Relaxed structures: I41/amd Sn(110) on P6/mmm NbAu2(11-20)

10 cells of Sn(110) on 6 of NbAu2(11-20), with [1-10] along [0001]; the film is strained by +1.1% and −0.7% in the plane and +0.0% along its normal. The learned potential PET-MAD placed the film on the substrate, for up to three pairs of terminations. DFT then relaxed up to 6 Å on each side of the interface, with the rest of the substrate held and the rest of the film rigid, and the same atoms of each slab alone.

The interface (Au60Nb30Sn60), relaxed in r2SCAN+rVV10:
150
Lattice="8.2005 0 0 0 16.1093 0 0 0 35.84" pbc="T T F"
Au 1.371 2.588 6.887
Au 4.105 2.588 6.887
Au 6.838 2.588 6.887
Au 1.366 5.468 6.89
Au 4.099 5.468 6.89
Au 6.833 5.468 6.89
Au 1.371 10.643 6.887
Au 4.105 10.643 6.887
Au 6.838 10.643 6.887
Au 1.366 13.523 6.89
Au 4.099 13.523 6.89
Au 6.833 13.523 6.89
Nb 0.002 0.003 7.22
Nb 2.735 0.003 7.22
Nb 5.469 0.003 7.22
Nb 0.002 8.058 7.22
Nb 2.735 8.058 7.22
Nb 5.469 8.058 7.22
Nb 2.73 4.029 9.252
Nb 5.464 4.029 9.252
Nb 8.197 4.029 9.252
Nb 2.73 12.083 9.252
Nb 5.464 12.083 9.252
Nb 8.197 12.083 9.252
Au 1.367 1.359 9.359
Au 4.1 1.359 9.359
Au 6.834 1.359 9.359
Au 1.365 6.697 9.361
Au 4.098 6.697 9.361
Au 6.832 6.697 9.361
Au 1.367 9.414 9.359
Au 4.1 9.414 9.359
Au 6.834 9.414 9.359
Au 1.365 14.752 9.361
Au 4.098 14.752 9.361
Au 6.832 14.752 9.361
Nb 0 0 11.658
Nb 2.733 0 11.658
Nb 5.467 0 11.658
Au 1.367 2.685 11.658
Au 4.1 2.685 11.658
Au 6.834 2.685 11.658
Au 1.367 5.37 11.658
Au 4.1 5.37 11.658
Au 6.834 5.37 11.658
Nb 0 8.055 11.658
Nb 2.733 8.055 11.658
Nb 5.467 8.055 11.658
Au 1.367 10.74 11.658
Au 4.1 10.74 11.658
Au 6.834 10.74 11.658
Au 1.367 13.425 11.658
Au 4.1 13.425 11.658
Au 6.834 13.425 11.658
Au 6.831 9.385 13.929
Au 6.852 14.788 13.943
Au 1.372 1.348 13.956
Au 4.119 1.361 13.975
Au 6.844 1.385 13.999
Nb 2.731 4.028 13.969
Nb 5.451 4.038 14.034
Au 1.369 6.681 13.973
Au 4.108 6.693 13.989
Au 6.83 6.678 13.979
Au 1.373 9.417 13.959
Au 4.103 9.421 13.989
Nb 0.008 12.107 14.044
Nb 2.776 12.082 14.005
Nb 5.468 12.07 13.994
Au 1.377 14.749 13.969
Au 4.113 14.733 13.988
Nb 0.027 4.004 14.055
Nb 2.744 0.042 16.14
Nb 2.728 8.039 16.128
Nb 0.015 8.068 16.092
Nb 0.019 0.015 16.215
Nb 5.478 8.108 16.216
Nb 5.484 16.044 16.16
Au 1.39 10.739 16.343
Au 6.872 10.709 16.276
Au 6.872 13.441 16.284
Au 1.358 2.594 16.366
Au 6.83 2.642 16.41
Au 4.09 5.347 16.386
Au 1.375 5.431 16.422
Au 6.841 5.404 16.366
Au 4.122 10.707 16.425
Au 1.383 13.537 16.393
Au 4.096 2.526 16.465
Au 4.116 13.51 16.461
Sn 2.595 3.756 18.503
Sn 6.988 7.253 18.518
Sn 1.358 8.938 18.528
Sn 2.406 12.162 18.534
Sn 6.562 0.967 18.619
Sn 3.902 7.24 18.584
Sn 5.809 10.281 18.722
Sn 5.838 14.13 18.676
Sn 1.67 15.503 18.656
Sn 6.356 4.154 18.79
Sn 4.404 2.101 20.544
Sn 0.086 13.511 20.471
Sn 0.463 3.776 20.582
Sn 4.29 5.257 20.74
Sn 0.06 10.459 20.689
Sn 3.949 15.215 20.73
Sn 4.325 12.043 20.767
Sn 0.131 0.735 20.937
Sn 0.239 6.746 20.962
Sn 4.14 8.958 21.011
Sn 6.464 9.189 22.744
Sn 6.393 2.822 22.755
Sn 2.294 4.368 22.841
Sn 6.358 5.952 22.826
Sn 2.245 10.822 22.758
Sn 6.435 12.492 22.833
Sn 2.205 13.945 22.785
Sn 6.311 15.581 22.763
Sn 2.392 1.252 22.854
Sn 2.312 7.617 22.875
Sn 4.383 0.471 24.844
Sn 0.283 2.082 24.844
Sn 4.383 3.693 24.844
Sn 0.283 5.304 24.844
Sn 4.383 6.915 24.844
Sn 0.283 8.526 24.844
Sn 4.383 10.137 24.844
Sn 0.283 11.748 24.844
Sn 4.383 13.359 24.844
Sn 0.283 14.97 24.844
Sn 6.44 1.258 26.972
Sn 2.34 2.869 26.972
Sn 6.44 4.48 26.972
Sn 2.34 6.091 26.972
Sn 6.44 7.702 26.972
Sn 2.34 9.313 26.972
Sn 6.44 10.924 26.972
Sn 2.34 12.534 26.972
Sn 6.44 14.145 26.972
Sn 2.34 15.756 26.972
Sn 0.297 0.478 28.965
Sn 4.397 2.089 28.965
Sn 0.297 3.7 28.965
Sn 4.397 5.311 28.965
Sn 0.297 6.922 28.965
Sn 4.397 8.533 28.965
Sn 0.297 10.144 28.965
Sn 4.397 11.755 28.965
Sn 0.297 13.365 28.965
Sn 4.397 14.976 28.965

The strained slab of I41/amd Sn(110) alone (Sn60), relaxed in r2SCAN+rVV10:
60
Lattice="8.2005 0 0 0 16.1093 0 0 0 24" pbc="T T F"
Sn 2.9 0.514 6.849
Sn 7 2.125 6.849
Sn 2.9 3.735 6.849
Sn 7 5.346 6.848
Sn 2.9 6.958 6.849
Sn 7 8.569 6.85
Sn 2.9 10.179 6.849
Sn 7.001 11.79 6.849
Sn 2.9 13.401 6.849
Sn 7.001 15.012 6.849
Sn 0.631 0.582 8.769
Sn 4.731 2.192 8.769
Sn 0.631 3.804 8.768
Sn 4.732 5.414 8.768
Sn 0.631 7.026 8.768
Sn 4.731 8.636 8.769
Sn 0.631 10.248 8.769
Sn 4.731 11.858 8.768
Sn 0.631 13.47 8.769
Sn 4.731 15.08 8.768
Sn 6.743 0.289 10.989
Sn 2.643 1.899 10.989
Sn 6.743 3.511 10.989
Sn 2.643 5.121 10.989
Sn 6.743 6.732 10.989
Sn 2.642 8.343 10.989
Sn 6.743 9.954 10.989
Sn 2.643 11.565 10.989
Sn 6.742 13.176 10.989
Sn 2.643 14.787 10.989
Sn 4.524 0.626 12.998
Sn 0.424 2.237 12.998
Sn 4.524 3.848 12.998
Sn 0.424 5.459 12.998
Sn 4.524 7.07 12.998
Sn 0.424 8.681 12.998
Sn 4.524 10.292 12.998
Sn 0.424 11.903 12.998
Sn 4.524 13.514 12.998
Sn 0.424 15.125 12.998
Sn 6.581 1.413 15.125
Sn 2.481 3.024 15.125
Sn 6.581 4.635 15.125
Sn 2.481 6.246 15.125
Sn 6.581 7.857 15.125
Sn 2.481 9.468 15.125
Sn 6.581 11.079 15.125
Sn 2.481 12.69 15.125
Sn 6.581 14.3 15.125
Sn 2.481 15.911 15.125
Sn 0.438 0.633 17.118
Sn 4.539 2.244 17.118
Sn 0.438 3.855 17.118
Sn 4.539 5.466 17.118
Sn 0.438 7.077 17.118
Sn 4.539 8.688 17.118
Sn 0.438 10.299 17.118
Sn 4.539 11.909 17.118
Sn 0.438 13.52 17.118
Sn 4.539 15.131 17.118
